Relaxed point defects in Bi3ScO6 (R-3)

Each is one defect in a periodic cell, named by the atoms that it adds and removes. Nearby atoms may have rearranged, and its site needn't be the most stable one. Unless it was free, the lattice is the bulk crystal's, which may come from another functional.

One interstitial Na atom (Bi18NaO36Sc6, charge +1), loosely relaxed in r2SCAN:
61
Lattice="5.1101 -8.8509 0 -5.1101 -8.8509 0 0 0 -10.6445" pbc="T T T"
Sc -5.094 -8.872 -10.619
O -1.284 -13.16 -10.026
O 1.734 -12.184 -9.967
O -0.592 -10.063 -9.968
O 3.348 -8.625 -9.454
Bi 1.628 -4.089 -9.365
O -4.104 -7.495 -9.338
O 0.725 -1.499 -9.298
Bi 0.794 -8.143 -9.232
Bi -2.405 -5.477 -9.194
Sc -0.078 -11.813 -8.865
Bi 3.257 -10.692 -8.66
Bi -0.823 -15.39 -8.512
Bi -2.676 -9.249 -8.457
O 1.634 -6.096 -8.458
O -1.029 -7.144 -8.403
O -0.689 -4.273 -8.355
O 1.229 -10.521 -7.768
O 0.411 -13.561 -7.744
O -1.804 -11.385 -7.666
Na 0.508 -2.485 -7.201
Sc 0.001 -5.821 -7.084
O 3.79 -10.153 -6.54
O -0.49 -15.922 -6.43
O -3.474 -9.43 -6.448
O 0.999 -4.451 -5.853
O 0.636 -7.387 -5.771
Bi 0.813 -14.155 -5.697
Bi 1.64 -9.898 -5.692
O -1.66 -5.701 -5.746
Bi -2.273 -11.401 -5.546
Sc 5.071 -8.851 -5.304
Bi -1.55 -7.776 -4.96
Bi 2.391 -6.336 -4.943
Bi -0.947 -3.651 -4.866
O -0.943 -13.135 -4.804
O 1.751 -11.942 -4.805
O -0.576 -10.234 -4.797
O 3.252 -8.413 -4.231
O -3.878 -7.519 -4.221
O 0.354 -1.716 -4.153
Sc 0.114 -11.783 -3.496
O -1.255 -7.235 -2.922
O 1.77 -6.368 -2.888
O -0.55 -4.19 -2.852
O -1.618 -11.617 -2.254
O 0.707 -13.366 -2.232
O 1.043 -10.444 -2.185
Bi -3.568 -6.998 -2.152
Bi 2.681 -8.435 -2.12
Bi 0.824 -2.275 -2.144
Sc -0.019 -5.939 -1.779
Bi -1.538 -13.707 -1.486
Bi 2.456 -12.246 -1.365
Bi -0.855 -9.541 -1.397
O -0.63 -16.18 -1.348
O -3.464 -9.083 -1.34
O 4.108 -10.244 -1.236
O 0.494 -7.669 -0.65
O 1.31 -4.662 -0.726
O -1.738 -5.45 -0.592

One interstitial Na atom (Bi18NaO36Sc6, charge -1), loosely relaxed in r2SCAN:
61
Lattice="5.1101 -8.8509 0 -5.1101 -8.8509 0 0 0 -10.6445" pbc="T T T"
O 1.801 -12.166 -10.02
O -0.451 -10.062 -10.021
O -1.238 -13.026 -9.905
O 3.25 -8.9 -9.598
O -3.854 -7.616 -9.587
Bi 0.996 -8.245 -9.291
O 0.589 -1.511 -9.306
Bi -2.566 -5.713 -9.247
Bi 1.354 -3.942 -9.205
Sc 0.068 -11.728 -8.856
Bi 3.411 -10.907 -8.59
Bi -2.514 -9.274 -8.593
O 1.418 -6.166 -8.634
O -0.688 -4.41 -8.4
O -1.187 -7.306 -8.308
Bi -1.335 -14.611 -8.149
Na -0.167 -17.269 -7.906
O 1.337 -10.467 -7.758
O 0.666 -13.453 -7.652
O -1.527 -11.173 -7.653
Sc -0.059 -5.987 -7.121
O 3.79 -9.933 -6.548
O -3.392 -9.227 -6.538
O -0.462 -15.856 -6.215
O 0.737 -7.479 -5.859
O -1.674 -5.715 -5.752
O 0.968 -4.644 -5.785
Bi -2.399 -11.392 -5.726
Bi 1.703 -9.86 -5.678
Bi 0.88 -14.116 -5.601
Sc -5.084 -8.842 -5.189
Bi 2.445 -6.258 -4.968
Bi -0.838 -3.68 -4.974
Bi -1.559 -7.851 -4.943
O -1.016 -13.114 -4.803
O 1.689 -11.945 -4.792
O -0.819 -10.239 -4.676
O 3.303 -8.542 -4.191
O 0.52 -1.79 -4.236
O -3.747 -7.626 -4.138
Sc -0.003 -11.807 -3.526
O -0.5 -4.246 -2.953
O -1.195 -7.291 -2.893
O 1.832 -6.338 -2.851
O 0.659 -13.402 -2.22
O 1.033 -10.488 -2.223
Bi 0.866 -2.33 -2.172
O -1.626 -11.684 -2.137
Bi 2.702 -8.451 -2.138
Bi -3.495 -7.035 -2.082
Sc 0.022 -5.938 -1.765
O -0.593 -16.233 -1.443
Bi 2.439 -12.277 -1.423
O 4.137 -10.277 -1.369
Bi -0.814 -9.533 -1.429
O -3.448 -9.163 -1.391
Bi -1.541 -13.711 -1.286
O 0.53 -7.707 -0.679
O -1.77 -5.526 -0.643
O 1.236 -4.582 -0.622
Sc 5.1 -8.862 -0.033

One interstitial Na atom (Bi18NaO36Sc6, atomic moments summing to 0.7 μB), loosely relaxed in r2SCAN:
61
Lattice="5.1101 -8.8509 0 -5.1101 -8.8509 0 0 0 -10.6445" pbc="T T T"
O 1.807 -12.137 -10.011
O -0.495 -10.066 -10.009
O -1.191 -13.122 -9.946
O 3.321 -8.839 -9.461
O -3.901 -7.612 -9.461
Bi 0.936 -8.208 -9.267
Bi -2.493 -5.689 -9.255
O 0.641 -1.551 -9.329
Bi 1.365 -3.936 -9.238
Sc 0.036 -11.752 -8.868
Bi 3.368 -10.896 -8.587
Bi -2.512 -9.304 -8.593
O 1.545 -6.145 -8.549
O -0.663 -4.419 -8.457
O -1.093 -7.296 -8.381
Bi -1.171 -14.803 -8.316
Na -0.092 -17.474 -7.83
O 0.608 -13.488 -7.7
O -1.643 -11.325 -7.698
O 1.301 -10.491 -7.746
Sc -0.026 -5.952 -7.106
O 3.795 -10.019 -6.492
O -3.372 -9.275 -6.509
O -0.436 -15.89 -6.317
O 0.705 -7.455 -5.825
O -1.653 -5.704 -5.784
O 1.013 -4.61 -5.831
Bi -2.428 -11.352 -5.704
Bi 1.696 -9.88 -5.672
Bi 0.848 -14.14 -5.632
Sc -5.098 -8.843 -5.15
Bi -0.839 -3.657 -4.979
Bi -1.556 -7.828 -4.946
Bi 2.422 -6.286 -4.949
O -1 -13.127 -4.837
O 1.716 -11.945 -4.791
O -0.772 -10.225 -4.736
O 3.309 -8.469 -4.172
O -3.781 -7.585 -4.152
O 0.493 -1.767 -4.193
Sc -0.001 -11.788 -3.562
O -1.228 -7.276 -2.886
O 1.787 -6.343 -2.872
O -0.503 -4.215 -2.947
O 0.626 -13.366 -2.214
O -1.641 -11.634 -2.181
O 1.03 -10.469 -2.234
Bi 2.684 -8.434 -2.11
Bi -3.504 -7.006 -2.091
Bi 0.847 -2.32 -2.133
Sc 0.002 -5.916 -1.771
O -0.629 -16.187 -1.364
Bi -1.529 -13.687 -1.365
Bi 2.415 -12.238 -1.426
Bi -0.826 -9.524 -1.433
O -3.452 -9.113 -1.354
O 4.108 -10.25 -1.316
O 0.533 -7.676 -0.663
O -1.801 -5.533 -0.657
O 1.193 -4.542 -0.633
Sc 5.099 -8.837 -0.001
